Relaxed surfaces of SrGa12O19 (P63mc)

Miller indices refer to the conventional cell with roughly a = 5.9 Å, c = 23.1 Å. A slab's termination, or an adsorbate's site, needn't be the most stable one. Unless it was free, the lattice is the bulk crystal's, which may come from another functional.

A (10-10) slab (48 Ga, 76 O and 4 Sr atoms), relaxed in r2SCAN with the first 76 atoms held:
128
Lattice="5.797 0 0 0 22.8161 0 0 0 27.1142" pbc="T T F"
Ga 2.899 0.169 9.644
O 2.899 2.289 9.644
Ga 2.899 5.728 9.644
O 2.899 9.117 9.644
O 0 9.152 9.6
Ga 2.899 11.577 9.644
O 0 13.709 9.598
O 2.899 13.697 9.644
Ga 2.899 17.136 9.644
O 2.899 20.525 9.644
O 0 2.301 9.689
O 0 20.56 9.687
O 1.544 6.912 10.426
O 4.253 6.912 10.426
O 1.549 15.926 10.423
O 4.248 15.926 10.423
Ga 1.431 3.234 10.491
Ga 4.366 3.234 10.491
Ga 1.44 19.632 10.486
Ga 4.357 19.632 10.486
O 1.315 11.44 10.558
O 4.482 11.44 10.558
O 2.899 4.518 11.202
O 2.899 18.32 11.207
O 0 4.463 11.317
Ga 0 6.346 11.317
Ga 2.899 8.224 11.328
Ga 0 10.059 11.317
Ga 0 12.797 11.317
Ga 2.899 14.642 11.338
Ga 0 16.512 11.317
O 0 18.391 11.317
Sr 0 22.805 11.317
O 2.899 0.032 11.472
O 1.41 2.301 12.131
O 4.387 2.301 12.131
O 1.411 20.56 12.132
O 4.386 20.56 12.132
O 1.487 9.152 12.176
O 4.31 9.152 12.176
O 1.488 13.709 12.177
O 4.309 13.709 12.177
O 0 11.44 12.836
Ga 2.899 1.389 12.991
Ga 0 3.234 12.969
Ga 2.899 5.104 12.991
O 2.899 6.983 12.991
Sr 2.899 11.397 12.991
O 2.899 15.871 12.991
Ga 2.899 17.754 12.991
Ga 0 19.632 12.98
Ga 2.899 21.467 12.991
O 0 6.912 13.1
O 0 15.926 13.106
O 1.583 0.032 13.75
O 4.214 0.032 13.75
Ga 1.459 8.224 13.822
Ga 4.338 8.224 13.822
Ga 1.468 14.642 13.817
Ga 4.329 14.642 13.817
O 1.349 4.518 13.885
O 4.448 4.518 13.885
O 1.354 18.32 13.882
O 4.443 18.32 13.882
O 2.899 9.152 14.62
O 2.899 13.709 14.619
Ga 0 0.169 14.664
O 0 2.289 14.664
O 2.899 2.301 14.709
Ga 0 5.728 14.664
O 0 9.117 14.664
Ga 0 11.577 14.664
O 0 13.697 14.664
Ga 0 17.136 14.664
O 0 20.525 14.664
O 2.899 20.56 14.708
Sr 2.527 0.033 6.373
O 5.714 -0.002 6.588
O 3.744 2.104 7.012
O 3.698 20.742 6.99
O 0.725 3.14 7.17
O 0.682 19.709 7.172
Ga 5.427 1.453 7.83
Ga 5.357 21.381 7.815
Ga 2.52 3.07 7.906
Ga 2.467 19.823 7.918
Ga 0.044 4.854 8.022
O 0.023 6.863 8.034
O 0.024 15.977 8.014
Ga 0.038 18.008 8.016
O 2.906 7.075 8.142
O 2.906 15.743 8.144
O 1.505 0.064 8.553
O 4.224 4.498 8.825
Ga 4.432 14.859 8.846
O 4.239 18.321 8.843
O 4.566 0.021 8.926
Ga 1.4 8.022 8.866
Ga 4.413 8.009 8.862
Ga 1.387 14.842 8.851
O 1.617 18.286 8.945
O 1.622 4.548 8.962
O 4.485 15.989 15.335
Ga 1.503 3.393 15.445
Ga 4.3 3.387 15.445
O 1.381 6.833 15.385
O 4.453 6.853 15.402
O 1.695 11.561 15.41
O 1.328 15.941 15.43
Ga 1.502 19.436 15.439
Ga 4.299 19.442 15.438
O 4.581 11.207 15.896
Ga 2.913 6.247 16.031
O 0.002 4.292 16.168
O 0 18.49 16.167
O 2.907 4.395 16.34
Ga 2.891 16.376 16.283
O 2.906 18.323 16.292
Ga 5.149 9.32 16.394
Ga 5.244 14.555 16.405
Ga 2.305 13.112 16.541
Ga 2.402 10.257 16.726
O 3.462 14.736 17.164
O 3.645 9.016 17.332
O 0.651 13.683 17.369
O 0.758 9.752 17.463
O 2.828 11.858 17.783
Sr 5.229 11.663 18.229

A (10-10) slab (48 Ga, 76 O and 4 Sr atoms), relaxed in r2SCAN with the first 38 atoms held:
128
Lattice="5.797 0 0 0 22.8161 0 0 0 27.1142" pbc="T T F"
Sr 2.527 0.033 6.379
O 5.714 -0.002 6.594
O 3.744 2.104 7.018
O 3.698 20.742 6.996
O 0.725 3.14 7.176
O 0.682 19.709 7.178
Ga 5.427 1.453 7.836
Ga 5.357 21.381 7.821
Ga 2.52 3.07 7.912
Ga 2.467 19.823 7.924
Ga 0.044 4.854 8.028
O 0.023 6.863 8.04
O 0.024 15.977 8.02
Ga 0.038 18.008 8.022
O 2.906 7.075 8.148
O 2.906 15.743 8.15
O 1.505 0.064 8.559
O 4.224 4.498 8.831
O 4.239 18.321 8.849
O 4.566 0.021 8.932
Ga 1.4 8.022 8.872
Ga 4.413 8.009 8.868
Ga 1.387 14.842 8.857
Ga 4.432 14.859 8.852
O 1.622 4.548 8.968
O 1.617 18.286 8.951
Ga 2.899 0.169 9.65
O 2.899 2.289 9.65
Ga 2.899 5.728 9.65
O 2.899 9.117 9.65
O 0 9.152 9.606
Ga 2.899 11.577 9.65
O 0 13.709 9.605
O 2.899 13.697 9.65
Ga 2.899 17.136 9.65
O 2.899 20.525 9.65
O 0 2.301 9.695
O 0 20.56 9.693
Ga 4.358 19.615 10.447
Ga 1.445 3.217 10.546
Ga 4.358 3.249 10.453
O 1.543 6.899 10.526
O 4.26 6.878 10.51
O 1.553 15.941 10.5
O 4.253 15.956 10.496
Ga 1.449 19.653 10.548
O 1.359 11.446 10.599
O 4.444 11.442 10.586
Sr 0.04 0.026 11.131
O 2.915 4.485 11.212
O 2.919 18.346 11.218
O 0.007 4.445 11.342
Ga 0.008 10.027 11.343
Ga 5.793 12.787 11.329
O 0.015 18.438 11.335
Ga 0.002 6.334 11.435
Ga 2.872 8.234 11.399
Ga 2.855 14.611 11.37
Ga 0.006 16.576 11.353
O 2.832 0.039 11.461
O 4.367 2.302 12.141
O 4.347 20.553 12.14
O 1.393 2.282 12.191
O 4.332 9.104 12.203
O 4.291 13.745 12.199
O 1.414 20.583 12.19
O 1.447 9.118 12.251
O 1.436 13.766 12.253
O 5.759 11.488 12.823
Ga 2.908 1.369 13.009
Ga 5.769 3.236 12.965
Ga 2.902 5.067 12.969
O 2.899 6.918 13.016
O 2.893 15.95 13
Ga 2.939 17.815 12.98
Ga 5.773 19.738 13.022
Ga 2.912 21.502 13.003
O 0.017 16.026 13.126
O 5.796 6.839 13.22
Sr 3.022 11.24 13.188
O 4.242 0.001 13.588
O 1.64 -0.001 13.689
Ga 4.294 14.772 13.771
O 1.361 4.43 13.881
O 4.439 4.428 13.888
Ga 4.307 8.114 13.898
Ga 1.43 14.772 13.884
O 1.395 18.435 13.861
O 4.483 18.429 13.866
Ga 1.446 8.188 14.007
Ga 0.02 0.007 14.418
O 2.906 9.124 14.623
Ga 0.135 11.88 14.625
O 5.735 9.044 14.703
O 5.697 13.837 14.702
Ga 0.092 17.247 14.722
O 2.87 13.917 14.753
O 0.016 20.769 14.81
O 0.002 1.998 14.852
O 2.911 2.182 14.862
Ga 0.009 5.69 14.868
O 2.937 20.609 14.985
O 4.51 16.126 15.35
Ga 1.483 3.23 15.447
O 1.772 11.686 15.422
Ga 4.325 3.235 15.467
O 1.402 6.781 15.511
O 4.403 6.772 15.509
O 1.347 16.05 15.479
Ga 1.534 19.528 15.51
Ga 4.321 19.498 15.526
O 4.646 11.378 15.758
Ga 2.902 6.026 16.061
O 0.009 4.199 16.159
O 0.043 18.595 16.185
Ga 5.145 9.584 16.348
Ga 2.924 16.489 16.327
O 2.9 4.237 16.398
Ga 5.214 14.705 16.44
O 2.931 18.368 16.371
Ga 2.318 13.334 16.578
Ga 2.379 10.487 16.869
O 3.479 14.911 17.252
O 3.733 9.41 17.448
O 0.635 13.817 17.37
O 0.741 9.946 17.486
O 2.838 12.098 17.82
Sr 5.175 11.798 18.256

A (10-10) slab with H2O added as an adsorbate (48 Ga, 2 H, 77 O and 4 Sr atoms), relaxed in r2SCAN with the first 38 atoms held:
131
Lattice="5.797 0 0 0 22.8161 0 0 0 27.1142" pbc="T T F"
Sr 2.527 0.033 6.379
O 5.714 -0.002 6.594
O 3.744 2.104 7.018
O 3.698 20.742 6.996
O 0.725 3.14 7.176
O 0.682 19.709 7.178
Ga 5.427 1.453 7.836
Ga 5.357 21.381 7.821
Ga 2.52 3.07 7.912
Ga 2.467 19.823 7.924
Ga 0.044 4.854 8.028
O 0.023 6.863 8.04
O 0.024 15.977 8.02
Ga 0.038 18.008 8.022
O 2.906 7.075 8.148
O 2.906 15.743 8.15
O 1.505 0.064 8.559
O 4.224 4.498 8.831
O 4.239 18.321 8.849
O 4.566 0.021 8.932
Ga 1.4 8.022 8.872
Ga 4.413 8.009 8.868
Ga 1.387 14.842 8.857
Ga 4.432 14.859 8.852
O 1.622 4.548 8.968
O 1.617 18.286 8.951
Ga 2.899 0.169 9.65
O 2.899 2.289 9.65
Ga 2.899 5.728 9.65
O 2.899 9.117 9.65
O 0 9.152 9.606
Ga 2.899 11.577 9.65
O 0 13.709 9.605
O 2.899 13.697 9.65
Ga 2.899 17.136 9.65
O 2.899 20.525 9.65
O 0 2.301 9.695
O 0 20.56 9.693
Ga 4.358 3.257 10.471
O 1.549 6.908 10.505
O 4.266 6.877 10.482
O 1.352 11.433 10.547
O 4.461 11.44 10.504
O 1.549 15.942 10.509
O 4.253 15.953 10.508
Ga 4.36 19.617 10.495
Ga 1.45 3.222 10.564
Ga 1.448 19.658 10.602
Sr 0.024 0.064 11.219
O 2.918 4.519 11.216
O 0.013 4.464 11.328
Ga 2.868 8.241 11.348
Ga 0.021 10.053 11.283
Ga 5.77 12.759 11.281
O 2.917 18.319 11.266
Ga 0.007 6.337 11.38
Ga 2.853 14.621 11.366
Ga 0.004 16.535 11.397
O 0.013 18.419 11.409
O 2.795 0.074 11.453
O 4.334 9.167 12.068
O 4.263 13.649 12.133
O 1.406 2.353 12.247
O 4.353 2.39 12.206
O 1.488 9.192 12.199
O 1.447 13.655 12.16
O 1.408 20.538 12.306
O 4.351 20.526 12.252
O 5.748 11.425 12.767
O 2.941 7.03 12.936
Ga 2.901 21.648 12.868
Ga 5.779 3.355 13.02
Ga 2.924 5.192 12.956
Sr 2.91 11.315 13.02
O 2.886 15.777 13.031
Ga 2.934 17.654 13.019
O 0.039 6.977 13.112
O 0.02 15.83 13.118
Ga 2.905 1.504 13.164
Ga 5.763 19.608 13.152
O 4.25 0.119 13.623
Ga 4.404 8.213 13.686
O 1.612 0.108 13.764
O 1.374 4.631 13.844
Ga 4.255 14.495 13.786
O 4.478 4.66 13.866
Ga 1.52 8.337 13.929
Ga 1.383 14.446 13.859
O 1.412 18.199 13.971
O 4.468 18.213 13.954
O 3.052 9.23 14.5
Ga 0.005 0.544 14.573
O 5.78 9.296 14.578
Ga 0.003 11.372 14.629
O 2.824 13.512 14.636
O 5.671 13.467 14.629
Ga 0.083 16.927 14.72
O 0.013 2.425 14.793
Ga 0.073 5.931 14.801
O 2.935 2.501 15.026
O 0.049 20.2 15.018
O 4.504 15.728 15.337
O 1.452 7.048 15.36
O 4.546 7.118 15.423
H 5.789 21.134 15.437
Ga 1.564 3.671 15.526
Ga 4.316 3.676 15.54
O 1.627 11.294 15.521
O 1.283 15.599 15.498
O 2.96 20.189 15.744
Ga 1.573 19.015 15.802
Ga 4.286 18.953 15.818
O 4.494 11.183 15.91
O 0.05 4.554 16.205
Ga 4.733 9.23 16.217
O 5.611 22.449 16.159
Ga 2.972 6.752 16.283
Ga 5.411 14.324 16.337
O 0.043 18.044 16.339
O 2.951 4.814 16.36
Ga 2.916 15.867 16.357
H 4.669 22.414 16.371
O 2.919 17.702 16.52
Ga 2.395 12.748 16.557
Ga 1.958 9.974 16.942
O 3.181 8.523 17.136
O 3.613 14.249 17.159
O 0.777 13.449 17.365
O 0.269 9.496 17.502
O 2.674 11.417 17.913
Sr 5.115 11.629 18.228

A (10-10) slab with H2O added as an adsorbate (48 Ga, 2 H, 77 O and 4 Sr atoms), relaxed in r2SCAN with the first 38 atoms held:
131
Lattice="5.797 0 0 0 22.8161 0 0 0 27.1142" pbc="T T F"
Sr 2.527 0.033 6.379
O 5.714 -0.002 6.594
O 3.744 2.104 7.018
O 3.698 20.742 6.996
O 0.725 3.14 7.176
O 0.682 19.709 7.178
Ga 5.427 1.453 7.836
Ga 5.357 21.381 7.821
Ga 2.52 3.07 7.912
Ga 2.467 19.823 7.924
Ga 0.044 4.854 8.028
O 0.023 6.863 8.04
O 0.024 15.977 8.02
Ga 0.038 18.008 8.022
O 2.906 7.075 8.148
O 2.906 15.743 8.15
O 1.505 0.064 8.559
O 4.224 4.498 8.831
O 4.239 18.321 8.849
O 4.566 0.021 8.932
Ga 1.4 8.022 8.872
Ga 4.413 8.009 8.868
Ga 1.387 14.842 8.857
Ga 4.432 14.859 8.852
O 1.622 4.548 8.968
O 1.617 18.286 8.951
Ga 2.899 0.169 9.65
O 2.899 2.289 9.65
Ga 2.899 5.728 9.65
O 2.899 9.117 9.65
O 0 9.152 9.606
Ga 2.899 11.577 9.65
O 0 13.709 9.605
O 2.899 13.697 9.65
Ga 2.899 17.136 9.65
O 2.899 20.525 9.65
O 0 2.301 9.695
O 0 20.56 9.693
Ga 4.359 3.247 10.494
O 1.549 6.903 10.51
O 4.269 6.873 10.486
O 4.461 11.455 10.509
O 1.547 15.935 10.507
O 4.249 15.946 10.506
Ga 4.359 19.61 10.461
Ga 1.454 3.207 10.591
O 1.353 11.451 10.556
Ga 1.447 19.653 10.567
Sr 0.013 0.078 11.241
O 2.924 4.508 11.229
O 2.913 18.309 11.243
Ga 2.87 8.246 11.348
Ga 0.018 10.071 11.274
Ga 5.765 12.781 11.296
O 0.016 4.445 11.353
Ga 0.008 6.329 11.39
Ga 2.844 14.623 11.368
Ga 0 16.524 11.391
O 0.014 18.397 11.375
O 2.829 0.087 11.464
O 4.33 9.19 12.063
O 1.486 9.212 12.177
O 1.434 13.684 12.186
O 4.255 13.672 12.153
O 1.409 20.53 12.243
O 4.351 20.494 12.185
O 1.418 2.332 12.298
O 4.361 2.36 12.26
O 5.743 11.457 12.775
Ga 2.918 21.593 12.847
O 2.946 7.048 12.94
Ga 2.932 5.204 12.967
Sr 2.9 11.353 13.02
O 2.873 15.809 13.031
Ga 2.923 17.679 12.993
Ga 5.786 3.328 13.061
O 0.038 7.011 13.111
O 0.005 15.868 13.132
Ga 5.766 19.573 13.064
Ga 2.921 1.446 13.216
O 4.289 22.779 13.636
Ga 4.394 8.264 13.692
Ga 4.248 14.56 13.794
O 1.642 22.788 13.774
O 1.378 4.659 13.862
O 4.492 4.688 13.878
Ga 1.516 8.377 13.906
Ga 1.369 14.513 13.879
O 1.393 18.247 13.92
O 4.454 18.252 13.917
O 3.027 9.286 14.483
O 5.79 9.344 14.561
Ga 0.003 11.42 14.634
Ga 0.042 22.301 14.577
O 5.649 13.543 14.661
O 2.815 13.599 14.669
Ga 0.074 17.012 14.729
Ga 0.089 5.993 14.799
O 0.039 20.433 14.814
O 0.031 2.588 14.932
O 2.952 2.575 15.093
H 5.756 1.67 15.4
O 1.464 7.119 15.36
O 4.559 7.193 15.421
O 4.497 15.835 15.355
O 1.636 11.394 15.513
O 1.274 15.713 15.51
O 2.939 20.358 15.519
Ga 1.579 3.772 15.585
Ga 4.318 3.799 15.596
Ga 4.253 19.122 15.7
Ga 1.529 19.225 15.659
O 4.525 11.185 15.929
O 5.676 0.403 16.17
Ga 4.835 9.241 16.238
O 0.063 4.706 16.252
Ga 2.981 6.854 16.292
Ga 2.9 16.045 16.344
O 0.023 18.279 16.256
O 2.959 4.92 16.402
Ga 5.341 14.406 16.366
O 2.894 17.895 16.44
H 4.76 0.313 16.461
Ga 2.351 12.883 16.576
Ga 2.044 10.076 16.893
O 3.246 8.61 17.143
O 3.553 14.405 17.176
O 0.721 13.535 17.382
O 0.375 9.543 17.495
O 2.691 11.54 17.896
Sr 5.145 11.651 18.222

A (10-10) slab with H2O added as an adsorbate (48 Ga, 2 H, 77 O and 4 Sr atoms), relaxed in r2SCAN with the first 38 atoms held:
131
Lattice="5.797 0 0 0 22.8161 0 0 0 27.1142" pbc="T T F"
Sr 2.527 0.033 6.379
O 5.714 -0.002 6.594
O 3.744 2.104 7.018
O 3.698 20.742 6.996
O 0.725 3.14 7.176
O 0.682 19.709 7.178
Ga 5.427 1.453 7.836
Ga 5.357 21.381 7.821
Ga 2.52 3.07 7.912
Ga 2.467 19.823 7.924
Ga 0.044 4.854 8.028
O 0.023 6.863 8.04
O 0.024 15.977 8.02
Ga 0.038 18.008 8.022
O 2.906 7.075 8.148
O 2.906 15.743 8.15
O 1.505 0.064 8.559
O 4.224 4.498 8.831
O 4.239 18.321 8.849
O 4.566 0.021 8.932
Ga 1.4 8.022 8.872
Ga 4.413 8.009 8.868
Ga 1.387 14.842 8.857
Ga 4.432 14.859 8.852
O 1.622 4.548 8.968
O 1.617 18.286 8.951
Ga 2.899 0.169 9.65
O 2.899 2.289 9.65
Ga 2.899 5.728 9.65
O 2.899 9.117 9.65
O 0 9.152 9.606
Ga 2.899 11.577 9.65
O 0 13.709 9.605
O 2.899 13.697 9.65
Ga 2.899 17.136 9.65
O 2.899 20.525 9.65
O 0 2.301 9.695
O 0 20.56 9.693
Ga 4.364 3.256 10.476
O 1.548 6.907 10.505
O 4.267 6.873 10.479
O 4.453 11.458 10.538
O 1.543 15.935 10.529
O 4.248 15.944 10.519
Ga 4.353 19.608 10.471
Ga 1.44 3.224 10.566
O 1.359 11.449 10.573
Ga 1.456 19.642 10.574
Sr 0.039 22.75 11.119
O 2.918 4.51 11.23
O 2.909 18.316 11.234
Ga 0.024 10.072 11.282
Ga 5.788 12.805 11.32
O 0.005 18.411 11.341
O 0.013 4.456 11.353
Ga 0.007 6.333 11.381
Ga 2.866 8.238 11.355
Ga 2.87 14.622 11.388
Ga 5.791 16.535 11.431
O 2.844 0.029 11.476
O 4.341 9.168 12.064
O 1.394 2.333 12.242
O 4.373 2.373 12.207
O 1.492 9.2 12.211
O 1.465 13.691 12.219
O 4.29 13.685 12.183
O 1.402 20.579 12.216
O 4.35 20.553 12.167
O 5.754 11.457 12.781
Ga 2.915 1.346 12.895
O 2.946 7.022 12.936
Ga 2.923 5.178 12.984
Sr 2.945 11.347 12.973
Ga 2.892 17.675 12.984
Ga 5.762 19.649 13.033
Ga 5.785 3.353 13.065
O 0.037 6.962 13.112
O 2.888 15.797 13.069
Ga 2.904 21.432 13.128
O 5.769 15.866 13.184
O 4.241 0.087 13.682
Ga 4.417 8.204 13.676
O 1.646 0.097 13.772
O 1.338 18.242 13.828
O 4.441 18.237 13.841
O 1.383 4.594 13.891
O 4.468 4.623 13.913
Ga 1.464 14.565 13.923
Ga 4.311 14.572 13.852
Ga 1.521 8.367 13.951
Ga 0.027 0.576 14.332
O 3.08 9.245 14.506
O 5.774 9.335 14.579
Ga 0.042 11.413 14.629
O 2.905 13.557 14.667
O 5.767 13.581 14.693
O 0.013 2.366 14.828
Ga 0.065 5.928 14.814
Ga 5.794 17.05 14.781
O 2.898 20.494 14.847
O 5.783 20.489 14.776
O 2.935 2.49 15.349
O 1.444 7.06 15.34
O 4.536 7.132 15.405
Ga 1.465 19.395 15.435
O 1.314 15.826 15.509
Ga 4.312 19.385 15.455
Ga 1.587 3.685 15.63
Ga 4.294 3.683 15.642
O 1.62 11.304 15.574
O 4.443 15.838 15.555
O 4.441 11.254 15.834
O 0.047 4.549 16.235
Ga 4.634 9.264 16.17
O 5.791 18.372 16.178
Ga 2.96 6.772 16.292
O 2.879 18.367 16.285
O 2.949 4.899 16.433
Ga 2.88 12.541 16.403
Ga 5.583 14.416 16.388
Ga 2.847 16.518 16.428
Ga 1.886 9.938 16.997
O 3.127 8.506 17.131
O 4.201 13.633 17.306
O 1.217 13.663 17.347
O 0.166 9.519 17.469
H 1.706 14.405 17.787
O 2.739 11.292 17.924
H 3.404 15.069 18.07
O 2.751 15.799 18.083
Sr 5.205 11.678 18.282

A (10-10) slab with NH3 added as an adsorbate (48 Ga, 3 H, 1 N, 76 O and 4 Sr atoms), relaxed in r2SCAN with the first 38 atoms held:
132
Lattice="5.797 0 0 0 22.8161 0 0 0 27.1142" pbc="T T F"
Sr 2.527 0.033 6.379
O 5.714 -0.002 6.594
O 3.744 2.104 7.018
O 3.698 20.742 6.996
O 0.725 3.14 7.176
O 0.682 19.709 7.178
Ga 5.427 1.453 7.836
Ga 5.357 21.381 7.821
Ga 2.52 3.07 7.912
Ga 2.467 19.823 7.924
Ga 0.044 4.854 8.028
O 0.023 6.863 8.04
O 0.024 15.977 8.02
Ga 0.038 18.008 8.022
O 2.906 7.075 8.148
O 2.906 15.743 8.15
O 1.505 0.064 8.559
O 4.224 4.498 8.831
O 4.239 18.321 8.849
O 4.566 0.021 8.932
Ga 1.4 8.022 8.872
Ga 4.413 8.009 8.868
Ga 1.387 14.842 8.857
Ga 4.432 14.859 8.852
O 1.622 4.548 8.968
O 1.617 18.286 8.951
Ga 2.899 0.169 9.65
O 2.899 2.289 9.65
Ga 2.899 5.728 9.65
O 2.899 9.117 9.65
O 0 9.152 9.606
Ga 2.899 11.577 9.65
O 0 13.709 9.605
O 2.899 13.697 9.65
Ga 2.899 17.136 9.65
O 2.899 20.525 9.65
O 0 2.301 9.695
O 0 20.56 9.693
Ga 4.364 3.257 10.475
O 1.548 6.907 10.505
O 4.266 6.873 10.478
O 4.453 11.458 10.537
O 1.543 15.936 10.529
O 4.248 15.944 10.518
Ga 4.353 19.607 10.47
Ga 1.44 3.224 10.566
O 1.359 11.45 10.575
Ga 1.457 19.641 10.573
Sr 0.039 22.747 11.117
O 2.918 4.51 11.23
O 2.91 18.316 11.235
Ga 0.022 10.074 11.281
Ga 5.789 12.806 11.321
O 0.006 18.41 11.342
O 0.013 4.456 11.353
Ga 0.006 6.334 11.38
Ga 2.864 8.239 11.354
Ga 2.869 14.622 11.388
Ga 5.79 16.533 11.434
O 2.845 0.028 11.476
O 4.34 9.168 12.063
O 1.394 2.333 12.242
O 4.373 2.375 12.207
O 1.489 9.199 12.209
O 1.462 13.696 12.222
O 4.289 13.683 12.181
O 1.402 20.581 12.213
O 4.352 20.552 12.166
O 5.753 11.457 12.782
Ga 2.916 1.346 12.892
O 2.944 7.022 12.935
Ga 2.923 5.178 12.984
Sr 2.94 11.349 12.979
Ga 2.896 17.674 12.986
Ga 5.764 19.647 13.03
Ga 5.785 3.354 13.065
O 0.035 6.961 13.111
O 2.893 15.797 13.065
Ga 2.907 21.433 13.122
O 5.766 15.868 13.188
O 4.244 0.089 13.678
Ga 4.414 8.204 13.674
O 1.649 0.099 13.772
Ga 4.311 14.571 13.849
O 1.341 18.246 13.827
O 4.445 18.236 13.845
O 1.383 4.594 13.892
O 4.466 4.622 13.915
Ga 1.518 8.365 13.948
Ga 1.466 14.569 13.93
Ga 0.029 0.58 14.328
O 3.076 9.243 14.505
O 5.773 9.333 14.576
Ga 0.035 11.411 14.631
O 2.906 13.557 14.666
O 5.765 13.583 14.695
O 0.013 2.368 14.828
Ga 0.063 5.929 14.813
Ga 0.006 17.049 14.789
O 2.903 20.501 14.838
O 5.787 20.49 14.774
O 1.442 7.059 15.338
O 2.935 2.491 15.361
O 4.533 7.132 15.404
Ga 1.472 19.4 15.428
Ga 4.316 19.388 15.45
O 1.338 15.837 15.492
Ga 1.586 3.687 15.632
Ga 4.292 3.685 15.644
O 1.613 11.309 15.579
O 4.447 15.841 15.574
O 4.434 11.244 15.834
O 0.045 4.55 16.237
Ga 4.631 9.26 16.167
O 0.001 18.377 16.184
Ga 2.956 6.773 16.292
O 2.885 18.384 16.288
O 2.948 4.901 16.436
Ga 2.858 12.557 16.419
Ga 5.556 14.397 16.397
Ga 2.853 16.517 16.444
Ga 1.882 9.937 16.997
O 3.124 8.505 17.131
O 4.181 13.624 17.308
O 1.21 13.675 17.347
O 0.163 9.508 17.466
H 1.675 14.426 17.817
O 2.723 11.29 17.933
N 2.627 15.892 18.192
Sr 5.189 11.667 18.266
H 3.426 15.339 18.483
H 2.475 16.637 18.86

A (10-10) slab with NH3 added as an adsorbate (48 Ga, 3 H, 1 N, 76 O and 4 Sr atoms), relaxed in r2SCAN with the first 38 atoms held:
132
Lattice="5.797 0 0 0 22.8161 0 0 0 27.1142" pbc="T T F"
Sr 2.527 0.033 6.379
O 5.714 -0.002 6.594
O 3.744 2.104 7.018
O 3.698 20.742 6.996
O 0.725 3.14 7.176
O 0.682 19.709 7.178
Ga 5.427 1.453 7.836
Ga 5.357 21.381 7.821
Ga 2.52 3.07 7.912
Ga 2.467 19.823 7.924
Ga 0.044 4.854 8.028
O 0.023 6.863 8.04
O 0.024 15.977 8.02
Ga 0.038 18.008 8.022
O 2.906 7.075 8.148
O 2.906 15.743 8.15
O 1.505 0.064 8.559
O 4.224 4.498 8.831
O 4.239 18.321 8.849
O 4.566 0.021 8.932
Ga 1.4 8.022 8.872
Ga 4.413 8.009 8.868
Ga 1.387 14.842 8.857
Ga 4.432 14.859 8.852
O 1.622 4.548 8.968
O 1.617 18.286 8.951
Ga 2.899 0.169 9.65
O 2.899 2.289 9.65
Ga 2.899 5.728 9.65
O 2.899 9.117 9.65
O 0 9.152 9.606
Ga 2.899 11.577 9.65
O 0 13.709 9.605
O 2.899 13.697 9.65
Ga 2.899 17.136 9.65
O 2.899 20.525 9.65
O 0 2.301 9.695
O 0 20.56 9.693
Ga 4.364 3.259 10.474
O 1.55 6.905 10.503
O 4.269 6.87 10.476
O 4.457 11.456 10.53
O 1.54 15.941 10.528
O 4.246 15.946 10.516
Ga 4.353 19.608 10.468
Ga 1.441 3.225 10.565
O 1.358 11.453 10.574
Ga 1.456 19.643 10.57
Sr 0.039 22.759 11.113
O 2.92 4.505 11.23
O 2.911 18.322 11.232
Ga 0.028 10.072 11.283
Ga 5.779 12.797 11.321
O 0.005 18.412 11.35
O 0.015 4.453 11.352
Ga 0.009 6.332 11.376
Ga 2.872 8.245 11.353
Ga 2.855 14.617 11.386
Ga 5.785 16.53 11.432
O 2.851 0.028 11.477
O 4.349 9.16 12.064
O 1.394 2.326 12.239
O 4.377 2.371 12.206
O 1.494 9.195 12.205
O 1.44 13.709 12.224
O 4.269 13.674 12.181
O 4.35 20.547 12.169
O 1.404 20.586 12.21
O 5.751 11.451 12.787
Ga 2.918 1.351 12.896
O 2.949 7.013 12.93
Ga 2.928 5.172 12.984
Ga 2.895 17.68 12.976
Ga 5.77 19.653 13.025
Ga 5.789 3.352 13.065
O 0.042 6.946 13.11
Sr 2.939 11.35 13.054
O 2.893 15.81 13.053
Ga 2.908 21.444 13.113
O 5.747 15.88 13.191
O 4.246 0.087 13.677
Ga 4.422 8.196 13.676
O 1.653 0.098 13.773
Ga 4.282 14.564 13.842
O 1.348 18.269 13.832
O 1.389 4.583 13.892
O 4.471 4.614 13.915
Ga 1.533 8.337 13.934
Ga 1.435 14.575 13.931
O 4.434 18.241 13.867
Ga 0.032 0.579 14.325
O 3.077 9.224 14.499
O 5.795 9.3 14.565
Ga 0.037 11.353 14.635
O 2.867 13.606 14.706
O 5.723 13.6 14.683
O 0.015 2.362 14.828
Ga 0.071 5.92 14.816
Ga 0.007 17.059 14.787
O 2.906 20.514 14.849
O 5.79 20.508 14.77
O 1.457 7.039 15.337
O 2.94 2.484 15.356
O 4.544 7.119 15.405
O 1.372 15.896 15.443
Ga 1.474 19.423 15.426
Ga 4.327 19.416 15.45
O 1.639 11.314 15.55
Ga 1.598 3.688 15.635
Ga 4.3 3.678 15.644
O 4.47 15.856 15.613
O 4.48 11.191 15.861
O 0.054 4.54 16.24
Ga 4.678 9.241 16.181
O 0.01 18.399 16.191
Ga 2.969 6.775 16.298
Ga 2.862 16.564 16.307
O 2.899 18.413 16.333
O 2.959 4.894 16.44
Ga 5.456 14.284 16.418
Ga 2.566 12.705 16.575
Ga 1.912 9.942 16.979
O 3.153 8.508 17.133
O 1.064 13.657 17.371
O 4.031 13.67 17.373
O 0.211 9.467 17.471
O 2.652 11.319 17.957
H 1.819 15.144 18.02
N 2.632 15.799 18.099
Sr 5.153 11.656 18.209
H 3.397 15.103 18.202
H 2.547 16.439 18.877
